Relaxed structures from a DFT study of these cases:
- the etch reaction Ru(s) + 2 HCOOH(g) → Ru(HCOO)2(g) + H2(g) of bulk Ru (P63/mmc)
- the added Ru atom (originally bonded to 3 Ru) carrying 1 HCOO on Ru(0001) with an adatom
- the reaction Ru(HCOO)* + HCOOH(g) → Ru(HCOO)2* + 0.5 H2(g) at the added Ru atom (originally bonded to 3 Ru) on Ru(0001) with an adatom
- the reaction Ru(HCOO)2* → Ru(HCOO)2(g) at the added Ru atom (originally bonded to 3 Ru) on Ru(0001) with an adatom
- the reaction Ru* + 2 HCOOH(g) → Ru(HCOO)2(g) + H2(g) at the added Ru atom (originally bonded to 3 Ru) on Ru(0001) with an adatom
- the added Ru atom (originally bonded to 3 Ru) carrying 2 HCOO on Ru(0001) with an adatom

They can include metastable forms and reference structures, such as a clean host or a free molecule. Learned potentials proposed many of the starting structures, and made any amorphous part.

A slab (2 C, 2 H, 4 O and 76 Ru atoms, net moment 0.5 μB), relaxed in r2SCAN+rVV10 with the first 25 atoms held:
84
Lattice="13.485 0 0 6.7425 11.6784 0 0 0 25" pbc="T T F"
Ru 0 0 6
Ru 2.697 0 6
Ru 5.394 0 6
Ru 8.091 0 6
Ru 10.788 0 6
Ru 1.349 2.336 6
Ru 4.045 2.336 6
Ru 6.742 2.336 6
Ru 9.44 2.336 6
Ru 12.137 2.336 6
Ru 2.697 4.671 6
Ru 5.394 4.671 6
Ru 8.091 4.671 6
Ru 10.788 4.671 6
Ru 13.485 4.671 6
Ru 4.045 7.007 6
Ru 6.742 7.007 6
Ru 9.44 7.007 6
Ru 12.137 7.007 6
Ru 14.834 7.007 6
Ru 5.394 9.343 6
Ru 8.091 9.343 6
Ru 10.788 9.343 6
Ru 13.485 9.343 6
Ru 16.182 9.343 6
Ru 8.091 1.558 8.045
Ru 13.484 1.556 8.046
Ru 12.136 3.889 8.048
Ru 5.392 6.231 8.047
Ru 8.082 6.233 8.045
Ru 13.489 6.23 8.042
Ru 16.183 6.23 8.046
Ru 9.432 8.569 8.047
Ru 17.531 8.569 8.048
Ru 8.088 10.899 8.047
Ru 13.484 10.9 8.046
Ru 18.875 10.897 8.048
Ru 2.696 1.558 8.054
Ru 5.396 1.556 8.067
Ru 10.789 1.557 8.054
Ru 4.044 3.893 8.054
Ru 6.741 3.896 8.057
Ru 9.442 3.889 8.06
Ru 14.834 3.892 8.055
Ru 10.791 6.227 8.053
Ru 6.739 8.566 8.057
Ru 12.141 8.564 8.061
Ru 14.835 8.564 8.053
Ru 10.784 10.898 8.057
Ru 16.18 10.901 8.052
Ru 2.681 0.02 10.097
Ru 5.398 0.013 10.099
Ru 8.094 -0.001 10.106
Ru 13.476 0.002 10.104
Ru 4.044 2.337 10.104
Ru 6.732 2.324 10.099
Ru 9.462 2.315 10.096
Ru 12.147 2.339 10.103
Ru 14.83 2.335 10.103
Ru 5.367 4.676 10.098
Ru 13.505 4.663 10.108
Ru 16.181 4.675 10.103
Ru 6.714 7.03 10.101
Ru 14.839 6.999 10.101
Ru 17.526 7.013 10.104
Ru 9.313 7.074 10.137
Ru 5.395 9.343 10.104
Ru 13.517 9.336 10.097
Ru 16.182 9.35 10.1
Ru 8.055 9.356 10.101
Ru 17.526 11.674 10.099
Ru 10.801 4.541 10.155
Ru 8.079 4.661 10.154
Ru 12.263 7.058 10.158
Ru 10.792 9.36 10.16
Ru 10.64 6.357 11.828
O 7.92 4.363 12.247
O 10.926 9.694 12.251
C 8.636 4.598 13.256
O 9.69 5.276 13.338
C 11.029 8.971 13.277
O 10.967 7.72 13.372
H 8.286 4.149 14.196
H 11.194 9.513 14.219

A slab (2 C, 2 H, 4 O and 76 Ru atoms), relaxed in r2SCAN+rVV10 with the first 25 atoms held:
84
Lattice="13.485 0 0 6.7425 11.6784 0 0 0 25" pbc="T T F"
Ru 0 0 6
Ru 2.697 0 6
Ru 5.394 0 6
Ru 8.091 0 6
Ru 10.788 0 6
Ru 1.349 2.336 6
Ru 4.045 2.336 6
Ru 6.742 2.336 6
Ru 9.44 2.336 6
Ru 12.137 2.336 6
Ru 2.697 4.671 6
Ru 5.394 4.671 6
Ru 8.091 4.671 6
Ru 10.788 4.671 6
Ru 13.485 4.671 6
Ru 4.045 7.007 6
Ru 6.742 7.007 6
Ru 9.44 7.007 6
Ru 12.137 7.007 6
Ru 14.834 7.007 6
Ru 5.394 9.343 6
Ru 8.091 9.343 6
Ru 10.788 9.343 6
Ru 13.485 9.343 6
Ru 16.182 9.343 6
Ru 10.788 1.563 8.04
Ru 4.046 3.89 8.047
Ru 5.391 6.231 8.045
Ru 8.072 6.232 8.029
Ru 13.504 6.232 8.029
Ru 16.185 6.232 8.045
Ru 14.84 8.567 8.05
Ru 8.088 10.902 8.047
Ru 13.488 10.902 8.047
Ru 2.697 1.556 8.058
Ru 5.394 1.556 8.058
Ru 8.092 1.557 8.068
Ru 13.483 1.557 8.069
Ru 6.739 3.891 8.054
Ru 9.443 3.897 8.054
Ru 12.133 3.897 8.054
Ru 14.838 3.891 8.054
Ru 10.788 6.241 8.081
Ru 6.736 8.567 8.05
Ru 9.437 8.559 8.061
Ru 12.139 8.559 8.061
Ru 17.531 8.568 8.05
Ru 10.788 10.885 8.057
Ru 16.182 10.902 8.05
Ru 18.879 10.902 8.05
Ru 2.689 0.013 10.095
Ru 5.402 0.013 10.095
Ru 8.097 0 10.108
Ru 13.479 0 10.108
Ru 1.356 2.336 10.108
Ru 4.045 2.341 10.103
Ru 6.735 2.336 10.108
Ru 9.407 2.334 10.096
Ru 12.169 2.335 10.097
Ru 2.703 4.676 10.101
Ru 5.388 4.676 10.101
Ru 8.052 4.675 10.094
Ru 13.525 4.675 10.093
Ru 4.046 7.008 10.1
Ru 6.726 7.007 10.1
Ru 9.283 7.039 10.139
Ru 12.293 7.039 10.139
Ru 14.85 7.007 10.1
Ru 8.056 9.35 10.099
Ru 13.52 9.35 10.099
Ru 16.188 9.35 10.102
Ru 18.873 9.35 10.102
Ru 17.53 11.666 10.094
Ru 10.788 4.596 10.164
Ru 10.788 9.369 10.2
Ru 10.789 6.761 11.882
O 10.801 3.559 12.053
O 10.787 9.981 12.247
C 10.803 4.126 13.182
C 10.787 9.322 13.317
O 10.796 5.363 13.386
O 10.788 8.07 13.462
H 10.812 3.475 14.064
H 10.786 9.91 14.245

A slab (2 C, 2 H, 4 O and 76 Ru atoms), relaxed in r2SCAN+rVV10 with the first 25 atoms held:
84
Lattice="13.485 0 0 6.7425 11.6784 0 0 0 25" pbc="T T F"
Ru 0 0 6
Ru 2.697 0 6
Ru 5.394 0 6
Ru 8.091 0 6
Ru 10.788 0 6
Ru 1.349 2.336 6
Ru 4.045 2.336 6
Ru 6.742 2.336 6
Ru 9.44 2.336 6
Ru 12.137 2.336 6
Ru 2.697 4.671 6
Ru 5.394 4.671 6
Ru 8.091 4.671 6
Ru 10.788 4.671 6
Ru 13.485 4.671 6
Ru 4.045 7.007 6
Ru 6.742 7.007 6
Ru 9.44 7.007 6
Ru 12.137 7.007 6
Ru 14.834 7.007 6
Ru 5.394 9.343 6
Ru 8.091 9.343 6
Ru 10.788 9.343 6
Ru 13.485 9.343 6
Ru 16.182 9.343 6
Ru 10.786 1.559 8.05
Ru 13.484 1.558 8.047
Ru 5.389 6.231 8.044
Ru 8.073 6.23 8.031
Ru 13.505 6.225 8.039
Ru 16.184 6.231 8.043
Ru 6.736 8.567 8.047
Ru 17.53 8.567 8.049
Ru 8.088 10.903 8.047
Ru 13.49 10.902 8.045
Ru 16.182 10.9 8.048
Ru 18.879 10.901 8.049
Ru 2.701 1.553 8.064
Ru 5.392 1.557 8.056
Ru 8.095 1.56 8.054
Ru 4.045 3.891 8.052
Ru 6.743 3.891 8.054
Ru 9.446 3.9 8.073
Ru 12.128 3.898 8.071
Ru 14.841 3.893 8.053
Ru 10.786 6.236 8.056
Ru 9.438 8.563 8.06
Ru 12.139 8.573 8.056
Ru 14.84 8.566 8.053
Ru 10.787 10.882 8.056
Ru 2.685 0.009 10.098
Ru 5.407 0.015 10.094
Ru 8.098 0.009 10.105
Ru 13.477 0.008 10.104
Ru 1.365 2.311 10.096
Ru 4.048 2.34 10.103
Ru 6.742 2.33 10.105
Ru 9.424 2.331 10.103
Ru 12.132 2.299 10.087
Ru 2.723 4.68 10.099
Ru 5.389 4.676 10.103
Ru 8.063 4.673 10.1
Ru 13.507 4.653 10.136
Ru 6.724 7.003 10.096
Ru 14.85 7.015 10.097
Ru 17.53 7.01 10.102
Ru 9.255 7.057 10.13
Ru 12.295 7.08 10.118
Ru 16.187 9.346 10.102
Ru 18.873 9.35 10.099
Ru 8.055 9.356 10.098
Ru 13.526 9.361 10.097
Ru 17.531 11.67 10.098
Ru 10.791 4.59 10.187
Ru 10.788 9.354 10.227
Ru 10.799 6.735 11.831
O 13.346 4.453 12.282
O 10.839 9.902 12.304
O 11.099 4.692 12.386
C 12.288 4.611 12.904
C 10.858 9.222 13.355
O 10.849 7.961 13.469
H 12.322 4.67 13.999
H 10.886 9.782 14.299

A slab (2 C, 2 H, 4 O and 76 Ru atoms), relaxed in r2SCAN+rVV10 with the first 25 atoms held:
84
Lattice="13.485 0 0 6.7425 11.6784 0 0 0 25" pbc="T T F"
Ru 0 0 6
Ru 2.697 0 6
Ru 5.394 0 6
Ru 8.091 0 6
Ru 10.788 0 6
Ru 1.349 2.336 6
Ru 4.045 2.336 6
Ru 6.742 2.336 6
Ru 9.44 2.336 6
Ru 12.137 2.336 6
Ru 2.697 4.671 6
Ru 5.394 4.671 6
Ru 8.091 4.671 6
Ru 10.788 4.671 6
Ru 13.485 4.671 6
Ru 4.045 7.007 6
Ru 6.742 7.007 6
Ru 9.44 7.007 6
Ru 12.137 7.007 6
Ru 14.834 7.007 6
Ru 5.394 9.343 6
Ru 8.091 9.343 6
Ru 10.788 9.343 6
Ru 13.485 9.343 6
Ru 16.182 9.343 6
Ru 2.699 1.558 8.047
Ru 8.091 1.553 8.047
Ru 13.484 1.553 8.045
Ru 12.143 3.874 8.029
Ru 5.391 6.23 8.047
Ru 9.427 8.579 8.029
Ru 14.828 8.561 8.04
Ru 8.087 10.901 8.045
Ru 5.395 1.558 8.058
Ru 10.789 1.55 8.05
Ru 4.047 3.894 8.058
Ru 6.755 3.9 8.057
Ru 9.445 3.893 8.061
Ru 14.837 3.89 8.054
Ru 8.094 6.233 8.061
Ru 10.777 6.222 8.081
Ru 13.479 6.23 8.055
Ru 16.181 6.23 8.069
Ru 6.737 8.568 8.05
Ru 12.135 8.559 8.055
Ru 17.529 8.563 8.05
Ru 10.788 10.904 8.054
Ru 13.486 10.898 8.068
Ru 16.18 10.899 8.05
Ru 18.876 10.898 8.05
Ru -0.001 -0.001 10.1
Ru 2.69 0.002 10.101
Ru 5.39 0.006 10.108
Ru 1.347 2.328 10.101
Ru 4.041 2.333 10.103
Ru 6.735 2.323 10.095
Ru 9.451 2.301 10.099
Ru 12.145 2.322 10.1
Ru 10.838 4.52 10.139
Ru 13.502 4.635 10.093
Ru 2.7 4.665 10.108
Ru 5.379 4.672 10.095
Ru 6.718 7.034 10.099
Ru 14.85 6.98 10.097
Ru 17.527 7.012 10.108
Ru 9.334 7.126 10.139
Ru 16.192 9.349 10.094
Ru 18.869 9.345 10.102
Ru 8.083 9.357 10.1
Ru 10.765 9.375 10.093
Ru 13.47 9.372 10.096
Ru 14.836 11.673 10.108
Ru 17.527 11.669 10.102
Ru 8.068 4.658 10.201
Ru 12.2 7.043 10.165
Ru 10.321 5.957 11.883
O 13.098 7.551 12.057
O 7.533 4.347 12.245
C 12.606 7.265 13.185
C 8.102 4.675 13.316
O 11.532 6.65 13.388
O 9.186 5.301 13.462
H 13.173 7.584 14.068
H 7.593 4.38 14.243

A molecule (2 C, 2 H, 4 O and 1 Ru atoms, net moment 2 μB), relaxed in r2SCAN+rVV10:
9
pbc="F F F"
Ru 0.001 -0.001 0.001
O 1.313 1.586 0.271
C 1.714 1.456 -0.924
O 1.182 0.54 -1.619
H 2.488 2.109 -1.339
O -1.315 -1.584 -0.272
C -1.714 -1.456 0.924
O -1.181 -0.541 1.62
H -2.488 -2.11 1.339

A molecule (2 C, 2 H, 4 O and 1 Ru atoms, net moment 4 μB), relaxed in r2SCAN+rVV10:
9
pbc="F F F"
Ru 0.013 -0.003 0.024
O -0.017 -1.854 -1.191
C -0.24 -2.536 -0.154
O -0.34 -1.969 0.969
H -0.346 -3.626 -0.227
O 1.257 1.807 0.273
C 0.236 2.537 0.147
O -0.897 2.016 -0.042
H 0.334 3.629 0.201

A molecule (2 C, 2 H, 4 O and 1 Ru atoms), relaxed in r2SCAN+rVV10:
9
pbc="F F F"
Ru 0.713 0.011 0.625
O 0.621 -0.444 -1.34
C 0.805 -1.682 -1.102
O 0.94 -2.026 0.101
H 0.842 -2.401 -1.927
O 0.189 2.043 0.889
C -1.015 1.679 0.918
O -1.255 0.434 0.785
H -1.84 2.386 1.051
